Relaxed structures from a DFT study of an O vacancy near the interface of SiO2 on Si(111)

They can include metastable forms and reference structures, such as a clean host or a free molecule. Learned potentials proposed many of the starting structures, and made any amorphous part.

A periodic cell (H6O84Si182), relaxed in HSE06:
272
Lattice="11.5491 0 0 0 13.3358 0 -0.2515 0.7446 30.4363" pbc="T T T"
Si 9.49 3.651 0.407
Si 7.593 0.24 0.624
Si 11.392 0.343 0.642
Si 1.908 3.491 0.746
Si -0.003 6.92 0.714
Si 3.734 6.952 0.729
Si 1.824 10.301 0.711
Si 9.568 10.28 0.659
Si 5.585 10.358 0.684
Si 3.724 0.418 0.762
Si 5.636 3.624 0.811
Si 7.606 6.881 0.851
Si 7.57 9.195 1.348
Si 7.625 2.501 1.351
Si 11.395 2.558 1.399
Si 9.588 5.802 1.448
Si 9.518 12.501 1.447
Si 1.795 12.552 1.406
Si 1.868 5.753 1.481
Si 3.727 9.178 1.506
Si 11.469 9.155 1.478
Si 5.641 12.56 1.464
Si 5.641 5.842 1.571
Si 3.78 2.526 1.739
Si 7.601 9.178 3.746
Si 7.633 2.498 3.751
Si 11.436 2.523 3.787
Si 1.852 5.797 3.843
Si 9.571 5.806 3.811
Si 11.46 9.157 3.828
Si 1.816 12.521 3.784
Si 5.671 12.522 3.824
Si 9.531 12.501 3.806
Si 5.668 5.841 3.902
Si 3.756 9.172 3.851
Si 3.768 2.505 4.028
Si 1.793 1.386 4.632
Si 5.728 1.388 4.646
Si 9.533 1.389 4.593
Si 7.625 4.713 4.585
Si 11.471 4.713 4.64
Si 1.833 8.036 4.607
Si 9.518 8.048 4.573
Si 5.694 8.078 4.622
Si 3.738 11.408 4.605
Si 7.601 11.387 4.582
Si 11.455 11.39 4.594
Si 3.76 4.738 4.714
Si 7.63 4.717 6.947
Si 9.534 8.047 6.949
Si 7.618 11.377 6.949
Si 1.815 1.374 6.994
Si 5.719 1.375 6.995
Si 9.54 1.382 6.959
Si 3.77 4.725 7.042
Si 11.474 4.714 6.989
Si 1.844 8.04 6.961
Si 5.701 8.066 6.979
Si 3.756 11.393 6.971
Si 11.46 11.384 6.953
Si 9.541 3.604 7.748
Si 1.827 10.264 7.74
Si 9.54 10.269 7.75
Si 3.765 0.278 7.766
Si 7.631 0.253 7.764
Si 11.443 0.257 7.777
Si 1.838 3.598 7.782
Si 5.716 3.605 7.754
Si 7.616 6.937 7.76
Si 11.465 6.944 7.753
Si 3.773 6.954 7.774
Si 5.689 10.287 7.759
Si 7.631 0.247 10.118
Si 11.45 0.25 10.138
Si 3.774 0.27 10.137
Si 1.85 3.596 10.13
Si 5.731 3.599 10.1
Si 9.55 3.605 10.098
Si -0.064 6.94 10.114
Si 3.781 6.936 10.122
Si 7.623 6.936 10.128
Si 1.828 10.249 10.097
Si 5.701 10.277 10.12
Si 9.553 10.269 10.12
Si -0.09 2.485 10.885
Si 3.801 2.515 10.887
Si 7.645 2.469 10.887
Si 1.86 5.819 10.911
Si 5.695 5.807 10.91
Si 9.562 5.831 10.886
Si -0.09 9.146 10.942
Si 3.763 9.162 10.875
Si 7.631 9.166 10.909
Si 1.837 12.463 10.883
Si 5.702 12.49 10.928
Si 9.527 12.478 10.959
Si -0.076 2.483 13.229
Si 3.825 2.536 13.236
Si 7.669 2.459 13.237
Si 9.587 5.83 13.235
Si 3.764 9.152 13.216
Si 1.837 12.44 13.232
Si 1.879 5.812 13.274
Si 5.699 5.789 13.272
Si -0.095 9.132 13.324
Si 7.644 9.163 13.272
Si 5.707 12.486 13.296
Si 9.512 12.482 13.337
Si 1.892 1.367 13.843
Si 5.698 8.04 13.94
Si 5.725 1.399 14.033
Si -0.053 4.698 14.03
Si 7.675 4.689 13.952
Si 3.774 11.353 14.035
Si 9.579 1.384 14.117
Si 1.869 8.03 14.056
Si 9.516 8.011 14.138
Si -0.111 11.367 14.083
Si 3.774 4.723 14.177
Si 7.591 11.351 14.175
Si 1.944 1.34 16.127
Si 7.72 4.645 16.272
Si 5.698 8.031 16.254
Si 5.734 1.403 16.381
Si -0.012 4.706 16.382
Si 1.886 8.024 16.412
Si 3.751 11.331 16.387
Si 11.389 11.355 16.448
Si 9.622 1.4 16.51
Si 9.481 7.944 16.539
Si 3.786 4.726 16.619
Si 7.549 11.322 16.591
Si 3.811 13.575 17.035
Si 1.781 10.257 17.117
Si 0.087 13.62 17.075
Si 1.829 3.448 17.151
Si 5.813 3.638 17.161
Si 7.45 6.783 17.157
Si -0.037 6.918 17.188
Si 7.633 13.625 17.177
Si 9.642 3.66 17.281
Si 3.865 7.037 17.307
Si 5.572 10.133 17.285
Si 9.486 10.168 17.312
H 3.749 13.616 18.513
O 0.559 0.472 18.653
O 1.543 3.002 18.731
O 6.899 6.474 18.705
O 7.487 0.482 18.804
O 6.135 3.883 18.769
O 1.697 10.268 18.75
O 9.786 3.864 18.925
O 4.161 7.413 18.91
O 5.3 9.802 18.9
O 9.503 9.988 18.96
Si 0.236 6.781 19.514
Si 1.215 1.646 19.557
Si 6.581 5.174 19.65
H 1.317 5.819 19.825
Si 4.6 8.676 19.869
O 10.368 6.19 20.119
O 0.671 8.243 20.128
Si 1.68 9.522 20.174
O 7.978 11.688 20.225
Si 8.058 13.296 20.204
O 2.561 1.117 20.276
Si 9.561 4.778 20.262
O 7.968 4.928 20.423
Si 8.915 10.386 20.41
O 9.57 13.797 20.402
O 3.212 9.16 20.543
O 0.151 1.922 20.735
O 5.372 5.353 20.722
O 5.609 8.4 21.133
O 8.046 9.213 21.092
O 1.179 10.601 21.255
O 7.219 0.581 21.397
O 10.116 10.707 21.413
Si 10.695 0.889 21.469
O 4.771 1.412 21.582
O 10.026 4.113 21.645
Si 3.174 1.48 21.717
O -0.076 12.884 21.911
Si -0.064 11.274 22.014
Si 6.781 9.038 22.087
O 2.717 2.971 22.16
Si 5.285 5.434 22.336
Si 6.025 0.845 22.408
O 1.524 6.779 22.551
O 10.118 1.736 22.73
O 6.319 10.46 22.689
O 6.76 5.935 22.751
O 4.06 6.393 22.828
H 0.706 7.145 22.886
O 2.645 13.786 22.855
Si 10.435 3.319 22.979
O 5.19 4.015 23.103
O 5.578 12.847 23.157
O 0.437 3.538 23.256
O 6.556 1.867 23.525
Si 1.994 3.405 23.547
O 7.229 8.246 23.454
Si 2.642 6.319 23.628
O 0.017 10.845 23.554
Si 6.035 11.498 23.877
O 2.514 4.796 24.118
Si 7.123 6.754 24.081
Si 6.005 3.194 24.23
O 9.729 3.879 24.315
Si 2.256 0.702 24.413
O 2.303 2.289 24.671
O 0.746 13.575 24.682
O 8.461 6.171 24.822
O 4.809 11.045 24.816
O 7.316 11.751 24.849
O 7.253 3.92 24.933
H 9.849 13.064 24.858
O 2.396 7.154 25.004
Si 0.715 10.579 24.969
O 2.292 10.883 24.965
O 5.837 6.542 25.073
Si 8.678 4.597 25.312
O 0.586 9.014 25.287
O 4.967 2.856 25.417
O 3.308 13.251 25.352
Si 3.54 11.667 25.59
Si 11.091 13.047 25.627
Si 1.477 7.931 26.079
O -0.006 11.537 26.052
Si 7.512 11.975 26.442
Si 5.721 6.239 26.661
O 7.448 13.538 26.828
O 0.347 7.124 26.943
O 8.922 11.318 26.897
O 10.918 13.964 26.933
Si 5.034 3.252 26.977
O 5.786 4.687 27.096
O 7.017 7.005 27.193
O 2.461 8.586 27.186
O 6.354 11.226 27.249
O 3.754 11.452 27.181
O 4.349 6.797 27.26
O 8.353 2.482 27.626
O 10.807 3.2 27.599
O 3.576 3.376 27.622
Si 9.291 3.794 27.656
O 5.814 2.091 27.773
O 10.619 9.372 27.766
Si 7.244 1.371 27.921
O 1.472 1.878 27.882
Si -0.126 1.743 27.969
O 9.462 7.037 28.011
Si 10.898 7.786 28.041
Si 3.748 8.077 28.019
O 4.873 9.224 28.033
Si 5.007 10.827 27.998
Si 9.305 10.278 28.071
O 8.073 9.234 28.223
Si 7.977 7.629 28.286
Si 2.602 2.688 28.694
O 9.139 4.447 29.172
O 7.37 0.796 29.421
O 10.997 1.229 29.442
O -0.035 7.617 29.516
O 3.367 7.678 29.523
O 9.467 11.092 29.451
O 5.074 11.356 29.51
O 3.398 1.602 29.603
O 1.916 3.868 29.584
O 7.319 7.241 29.687
H 1.589 10.993 29.656
H 5.216 4.399 29.77

A periodic cell (H12O169Si364, charge +2), relaxed in HSE06:
545
Lattice="11.5491 13.3358 0 -11.5491 13.3358 0 -0.2515 0.7446 30.4363" pbc="T T T"
Si -1.995 3.611 0.564
Si -0.113 0.274 0.703
Si 0.026 6.898 0.733
Si -1.963 10.246 0.66
Si -5.957 10.33 0.71
Si 1.841 10.28 0.714
Si 5.603 10.322 0.697
Si -3.99 13.529 0.718
Si 7.604 13.538 0.66
Si 3.768 20.278 0.748
Si -1.966 23.576 0.665
Si 1.854 23.612 0.739
Si 1.965 3.45 0.754
Si 3.73 6.957 0.791
Si -7.781 13.726 0.807
Si -0.178 13.727 0.777
Si 3.826 13.735 0.843
Si 1.994 16.788 0.812
Si -5.861 16.944 0.849
Si 5.694 16.938 0.85
Si 0.032 20.226 0.752
Si -3.925 6.858 0.856
Si -1.917 16.942 0.889
Si -3.919 20.173 0.885
Si -0.08 2.5 1.449
Si -3.962 9.174 1.358
Si 7.592 9.157 1.358
Si 1.833 12.554 1.355
Si 7.663 15.794 1.413
Si 1.887 5.715 1.504
Si -1.935 5.799 1.484
Si -0.058 9.137 1.492
Si -9.706 12.518 1.456
Si -2.034 12.465 1.467
Si 5.693 12.499 1.543
Si 9.538 12.458 1.467
Si -3.905 15.795 1.472
Si 1.912 19.063 1.502
Si -0.054 22.469 1.494
Si -7.801 9.153 1.55
Si 3.744 9.179 1.556
Si -5.911 12.509 1.557
Si -5.894 19.165 1.594
Si -1.923 19.178 1.589
Si 5.671 19.16 1.593
Si -0.002 15.864 1.683
Si -7.718 15.838 1.768
Si 3.857 15.843 1.812
Si -0.073 2.491 3.825
Si -1.96 5.8 3.839
Si -0.073 9.142 3.841
Si -3.93 9.16 3.758
Si 7.617 9.154 3.764
Si -9.704 12.498 3.827
Si -1.997 12.485 3.837
Si 1.827 12.517 3.775
Si 9.546 12.474 3.826
Si -3.911 15.804 3.849
Si 7.656 15.806 3.799
Si -0.071 22.475 3.847
Si 1.866 5.772 3.863
Si -7.775 9.152 3.889
Si 3.77 9.162 3.891
Si -5.87 12.494 3.899
Si 5.698 12.492 3.886
Si -1.957 19.148 3.924
Si 1.882 19.113 3.869
Si -5.868 19.161 3.925
Si 5.693 19.161 3.923
Si -0.037 15.816 4.005
Si -7.758 15.825 4.056
Si 3.808 15.831 4.094
Si -3.901 4.698 4.604
Si -2.012 8.039 4.594
Si 1.847 8.016 4.616
Si -5.831 8.062 4.64
Si 5.712 8.063 4.641
Si -3.926 11.364 4.606
Si -0.068 11.374 4.602
Si 3.748 11.398 4.624
Si 7.629 11.357 4.616
Si 9.564 14.698 4.614
Si -3.914 18.039 4.631
Si -2.011 21.394 4.628
Si 1.851 21.354 4.627
Si -0.073 24.708 4.613
Si -0.061 4.691 4.656
Si 3.777 4.722 4.735
Si -7.797 11.38 4.658
Si -9.722 14.699 4.67
Si -5.816 14.699 4.707
Si -1.997 14.695 4.657
Si 1.871 14.676 4.729
Si 5.762 14.7 4.692
Si -0.04 18.052 4.71
Si 3.791 18.067 4.749
Si -3.904 4.707 6.962
Si -0.064 4.7 7.001
Si -2.002 8.038 6.965
Si 1.85 8.028 6.967
Si -5.829 8.057 6.993
Si 5.711 8.056 6.994
Si -7.782 11.379 7.011
Si -3.913 11.364 6.968
Si -0.072 11.374 6.964
Si 3.76 11.387 6.99
Si 7.633 11.361 6.975
Si -9.715 14.697 7.024
Si -5.827 14.698 7.042
Si -1.999 14.698 7.007
Si 5.738 14.698 7.032
Si 9.558 14.702 6.975
Si -3.914 18.046 6.984
Si -0.053 18.05 7.043
Si -2.003 21.387 6.992
Si 1.856 21.366 6.978
Si -0.077 24.71 6.971
Si 3.779 4.715 7.059
Si 1.856 14.681 7.068
Si 3.788 18.056 7.069
Si 1.84 10.249 7.749
Si -0.088 0.247 7.791
Si -1.993 3.59 7.755
Si 1.85 3.589 7.793
Si -3.917 6.927 7.772
Si -0.071 6.93 7.758
Si 3.78 6.946 7.774
Si -5.841 10.276 7.772
Si -1.99 10.258 7.757
Si 5.698 10.277 7.764
Si -7.773 13.6 7.801
Si -3.911 13.573 7.785
Si -0.087 13.577 7.798
Si 3.801 13.594 7.815
Si 7.653 13.576 7.778
Si -5.827 16.933 7.778
Si -1.995 16.932 7.763
Si 1.863 16.924 7.805
Si 5.735 16.934 7.769
Si -3.923 20.27 7.78
Si -0.068 20.282 7.78
Si 3.791 20.287 7.78
Si -1.992 23.604 7.78
Si 1.837 23.589 7.757
Si -1.994 3.598 10.102
Si 1.853 3.593 10.136
Si -3.92 6.931 10.136
Si -0.059 6.931 10.116
Si 3.777 6.936 10.116
Si 1.833 10.242 10.102
Si -5.837 10.276 10.127
Si -1.989 10.262 10.121
Si 5.702 10.274 10.123
Si -3.919 13.576 10.127
Si -0.095 13.578 10.147
Si 7.638 13.578 10.126
Si 11.455 13.583 10.147
Si -5.82 16.933 10.116
Si -1.995 16.938 10.107
Si 1.861 16.93 10.144
Si 5.738 16.934 10.109
Si -3.926 20.272 10.141
Si -0.056 20.279 10.13
Si 3.793 20.276 10.12
Si -1.991 23.607 10.14
Si 1.834 23.584 10.108
Si -7.772 13.603 10.162
Si 3.789 13.598 10.17
Si -0.084 2.484 10.887
Si -1.98 5.824 10.882
Si 1.867 5.814 10.912
Si -0.084 9.138 10.934
Si -7.773 9.164 10.869
Si -3.91 9.162 10.908
Si 3.771 9.156 10.875
Si -9.708 12.463 10.888
Si -5.839 12.488 10.938
Si -2.02 12.472 10.948
Si 1.843 12.458 10.876
Si 5.718 12.483 10.938
Si -3.901 15.801 10.881
Si -0.083 15.817 10.877
Si 7.651 15.801 10.885
Si -7.748 15.852 10.895
Si 3.811 15.852 10.892
Si -5.862 19.148 10.9
Si 5.699 19.144 10.91
Si -1.982 19.168 10.879
Si 1.877 19.16 10.901
Si -3.917 22.504 10.91
Si -0.081 22.486 10.946
Si 9.534 12.481 10.964
Si -0.079 2.487 13.228
Si -1.965 5.827 13.226
Si 3.765 9.152 13.214
Si -9.717 12.448 13.23
Si 1.827 12.444 13.214
Si -3.887 15.798 13.223
Si -0.077 15.821 13.213
Si 7.661 15.799 13.229
Si -7.734 15.879 13.239
Si 3.822 15.881 13.234
Si -1.965 19.172 13.22
Si 3.774 22.499 13.203
Si 1.879 5.81 13.273
Si -0.101 9.127 13.307
Si -3.908 9.165 13.266
Si -5.84 12.495 13.3
Si -2.05 12.48 13.311
Si 5.708 12.488 13.297
Si 9.505 12.49 13.332
Si -5.875 19.138 13.252
Si 5.69 19.131 13.268
Si 1.894 19.164 13.253
Si -3.912 22.508 13.269
Si -0.092 22.477 13.314
Si -9.662 14.709 13.844
Si 1.891 14.707 13.82
Si -3.884 4.695 13.928
Si -5.85 8.045 13.936
Si 5.701 8.043 13.946
Si -3.899 18.04 13.888
Si -0.053 4.703 14.023
Si 1.866 8.031 14.033
Si -7.774 11.365 14.013
Si -0.123 11.369 14.035
Si 3.764 11.361 14.001
Si -5.83 14.75 14.022
Si 5.719 14.74 14.017
Si -0.035 18.046 13.977
Si 1.881 21.384 14.027
Si -2.036 8.008 14.116
Si -1.973 14.715 14.084
Si 9.573 14.728 14.101
Si -2.03 21.357 14.104
Si -0.117 24.713 14.061
Si -3.957 11.352 14.171
Si 7.592 11.358 14.177
Si -7.775 18.061 14.189
Si 3.771 18.066 14.18
Si -9.621 14.682 16.128
Si 1.929 14.679 16.099
Si -3.882 18.019 16.189
Si 7.685 17.993 16.241
Si -5.855 8.042 16.251
Si 5.704 8.034 16.265
Si 3.723 11.35 16.339
Si 0.008 18.059 16.31
Si -0.023 4.712 16.372
Si 1.876 8.032 16.382
Si -7.798 11.356 16.354
Si -0.191 11.358 16.382
Si 5.712 14.75 16.358
Si -5.83 14.77 16.366
Si 1.905 21.399 16.373
Si -0.176 24.707 16.414
Si -2.08 7.939 16.508
Si -1.942 14.735 16.467
Si 9.6 14.752 16.485
Si -2.047 21.301 16.491
Si -4.002 11.328 16.586
Si 7.541 11.34 16.592
Si -7.776 18.063 16.643
Si 3.763 18.072 16.627
Si 1.749 10.274 17.044
Si -11.493 13.63 17.048
Si -7.74 13.592 17.022
Si 0.072 13.611 17.026
Si 3.795 13.584 17.011
Si -4.106 6.786 17.147
Si -3.941 13.641 17.136
Si 1.809 16.776 17.138
Si -1.937 17.032 17.077
Si 5.792 16.98 17.148
Si -4.049 20.143 17.132
Si -0.007 20.281 17.105
Si 1.778 23.637 17.073
Si 1.809 3.448 17.158
Si -1.94 3.681 17.23
Si -0.044 6.931 17.161
Si 5.542 10.167 17.229
Si 7.613 13.651 17.153
Si -5.729 17.001 17.181
Si 3.849 7.047 17.282
Si -5.986 10.155 17.261
Si -2.062 10.155 17.281
Si 3.855 20.395 17.296
Si -2.063 23.512 17.286
H -7.788 13.613 18.501
H 3.733 13.613 18.491
O -11.063 13.802 18.641
O 0.559 13.752 18.608
O 1.509 2.988 18.735
O -4.653 6.467 18.697
O 1.578 10.303 18.671
O 1.494 16.301 18.711
O -1.862 17.327 18.701
O -4.482 19.813 18.726
O 1.684 23.695 18.706
O 5.187 9.883 18.841
O -4.142 13.844 18.765
O 7.446 13.883 18.777
O 6.126 17.214 18.757
O -5.347 17.264 18.794
O -1.832 3.908 18.87
O 4.13 7.439 18.893
O -6.282 9.849 18.877
O -1.997 9.924 18.929
O 4.124 20.797 18.901
O -2.019 23.296 18.937
Si 0.214 20.223 19.426
Si 0.142 6.841 19.494
Si 1.2 14.925 19.515
Si -10.376 14.957 19.539
Si 6.546 18.511 19.64
Si -4.823 18.528 19.656
Si -7.002 8.738 19.842
Si 4.469 8.766 19.789
H 1.224 19.225 19.844
H 1.201 5.885 19.889
O -1.279 19.701 19.922
O -1.304 6.265 20.042
O -3.609 11.617 20.025
Si -1.902 18.209 20.043
O 0.549 8.307 20.128
Si 1.548 9.594 20.104
O 8.015 11.719 20.101
Si -3.549 13.218 20.107
O 0.636 21.67 20.065
Si 1.643 22.947 20.123
Si -2.045 4.819 20.202
Si 7.998 13.325 20.166
O -9.025 14.393 20.229
Si -2.669 10.34 20.335
O -2.034 13.722 20.301
O 2.543 14.428 20.266
O 9.474 13.888 20.437
Si -2.641 23.741 20.353
O -3.635 4.915 20.454
O 3.078 9.221 20.466
O -3.467 18.237 20.511
O 3.162 22.57 20.512
O 0.144 1.889 20.75
O 0.137 15.138 20.708
O 5.297 18.706 20.667
O -5.991 18.797 20.778
O -3.568 9.198 21.026
O -3.616 22.631 21.022
O -6.024 8.485 21.133
O 5.457 8.562 21.082
O 1.063 10.722 21.148
O -1.025 17.468 21.159
O 1.126 24.017 21.206
O -1.544 10.712 21.413
O -4.377 13.713 21.371
O 7.056 13.791 21.354
Si -0.968 14.198 21.399
O -1.488 24.001 21.429
O -1.448 4.142 21.524
Si 10.637 14.246 21.482
O -6.802 14.682 21.526
Si -8.405 14.75 21.663
Si 3.074 14.813 21.732
O 4.673 14.813 21.653
Si 6.616 9.282 21.942
Si -4.825 9.12 22.042
Si -0.172 11.28 22.002
O -0.28 12.894 22.047
Si -0.123 24.608 22.016
O -0.204 26.215 21.954
O -8.839 16.253 22.098
O 2.508 16.273 22.169
Si -5.56 14.091 22.349
Si -6.244 18.723 22.344
Si 5.162 18.824 22.274
Si 5.973 14.257 22.409
O -1.63 15.221 22.491
O 1.677 6.866 22.563
O -5.195 10.578 22.642
O 6.268 10.722 22.564
Si -1.113 16.76 22.584
O 1.34 20.161 22.633
O -4.942 6.055 22.693
O 10.099 15.133 22.73
O -8.933 13.738 22.815
O 3.903 19.737 22.761
Si -1.102 3.381 22.887
O 4.189 6.402 22.903
H 0.868 7.282 22.861
O 2.557 13.762 22.864
O -6.359 17.28 23.016
O -4.72 19.186 23.009
H 0.667 20.732 23.002
O 5.076 17.418 23.068
O 0.445 3.579 23.23
O -6.06 12.871 23.237
O -4.646 21.777 23.33
O -4.427 8.36 23.432
O 5.542 13.043 23.358
O -4.956 15.162 23.395
O 6.621 15.369 23.365
O 0.238 16.814 23.421
O -2.167 17.726 23.375
Si 1.997 3.374 23.482
O 0.02 10.74 23.499
O 0.017 24.128 23.54
Si 1.839 16.719 23.578
Si 2.524 19.662 23.621
Si 2.713 6.304 23.659
Si -5.525 11.517 23.902
Si 6.014 11.617 23.889
O 2.598 4.751 24.018
Si -4.537 6.862 24.015
Si -3.448 18.366 23.974
O -1.86 4.019 24.143
Si -5.579 16.412 24.143
Si 5.975 16.614 24.139
O 2.363 18.129 24.082
Si -4.666 20.458 24.168
Si -9.3 14.002 24.378
Si 2.204 14.012 24.427
O -3.142 6.31 24.645
O -9.242 15.598 24.611
O 0.703 13.528 24.747
O -10.807 13.55 24.671
O 2.209 15.605 24.693
O -4.323 17.276 24.722
O -3.255 19.81 24.701
O -6.729 10.997 24.836
O 4.803 11.054 24.788
O 7.198 17.394 24.815
Si 0.733 10.467 24.902
O 2.293 10.845 24.939
O 7.314 11.738 24.858
O -4.256 11.818 24.886
H 9.845 13.07 24.901
O 2.398 20.469 25.027
Si 0.713 23.88 24.962
O 2.292 24.185 24.963
Si -2.922 4.749 25.08
O 2.457 7.033 25.085
H -1.728 13.109 25.061
O 5.785 19.959 25.067
O 0.652 8.896 25.203
O -5.874 20.176 25.172
O -8.242 13.22 25.314
O 4.99 16.179 25.348
O 0.582 22.316 25.298
O 3.259 13.229 25.363
O -6.531 16.052 25.371
Si -8.011 11.639 25.587
Si 3.526 11.646 25.581
Si -0.445 26.361 25.64
Si -0.435 12.91 25.704
O -0.032 11.373 25.997
O -0.01 24.841 26.04
Si 1.499 7.858 26.1
Si 1.488 21.251 26.106
Si 7.532 11.942 26.458
Si -4.017 12.011 26.478
O -2.477 4.626 26.628
Si 5.721 19.596 26.647
Si -5.876 19.611 26.724
O 8.916 11.221 26.891
O -2.624 11.3 26.902
O 7.526 13.5 26.867
O -3.957 13.582 26.896
Si -6.476 16.549 26.915
Si 5.074 16.571 26.913
O -5.817 18.023 26.874
O 0.35 7.099 26.97
O 10.979 13.928 26.959
O 5.756 18.03 27.029
O 0.382 20.421 26.975
O -0.411 13.667 27.15
O -4.506 6.983 27.178
O 2.47 8.562 27.187
O 3.751 11.427 27.171
O -7.799 11.467 27.184
O -4.517 20.256 27.233
O 2.475 21.927 27.196
O 6.351 11.219 27.258
O -5.198 11.338 27.311
O 4.369 20.144 27.301
O 4.339 6.745 27.448
O -0.574 16.345 27.526
O -7.911 16.609 27.601
O 3.617 16.627 27.607
O 5.91 15.438 27.684
O -5.563 15.514 27.73
O -0.625 3.12 27.79
O -0.927 9.349 27.766
O 8.474 15.723 27.819
O -0.932 22.63 27.788
Si -2.135 3.682 27.898
Si 0.122 14.924 27.941
O -9.984 15.096 27.944
O 4.877 9.21 28.023
O -6.651 9.252 28.005
Si 5.004 10.818 28.006
Si -6.548 10.859 28.019
Si 7.292 14.665 27.963
O -2.063 20.27 28.028
Si 3.771 21.439 28.032
Si -0.033 1.635 28.05
O -2.077 7.035 28.1
Si -0.641 7.768 28.075
Si 3.726 8.091 28.086
Si -2.245 10.248 28.073
Si -4.249 14.667 28.052
O 1.679 14.96 28.109
O -3.036 15.742 28.097
Si -0.638 21.047 28.07
Si -2.246 23.537 28.084
O -3.487 9.22 28.216
O -3.469 22.479 28.241
Si -3.576 7.608 28.296
Si -3.536 20.871 28.321
Si -8.862 15.949 28.722
Si -1.697 16.314 28.7
Si 2.78 15.96 28.794
O -2.317 4.403 29.34
O -2.071 11.075 29.449
O -0.747 14.983 29.446
O -0.462 1.067 29.496
O 0.01 7.621 29.535
O -6.514 11.347 29.546
O 5.058 11.33 29.525
O -4.333 14.016 29.515
O 7.276 14.07 29.46
O 3.395 21.063 29.544
O -2.091 24.371 29.452
O 2.008 3.809 29.595
O 3.312 7.774 29.591
O -8.029 14.898 29.639
O 1.967 17.084 29.646
O -0.042 20.887 29.553
O -4.26 7.234 29.69
H 1.623 10.951 29.66
O 3.669 14.959 29.691
O -1.892 17.548 29.656
O -4.161 20.471 29.733
H 1.626 24.313 29.684
H -6.235 17.68 29.8
H 5.25 17.683 29.809
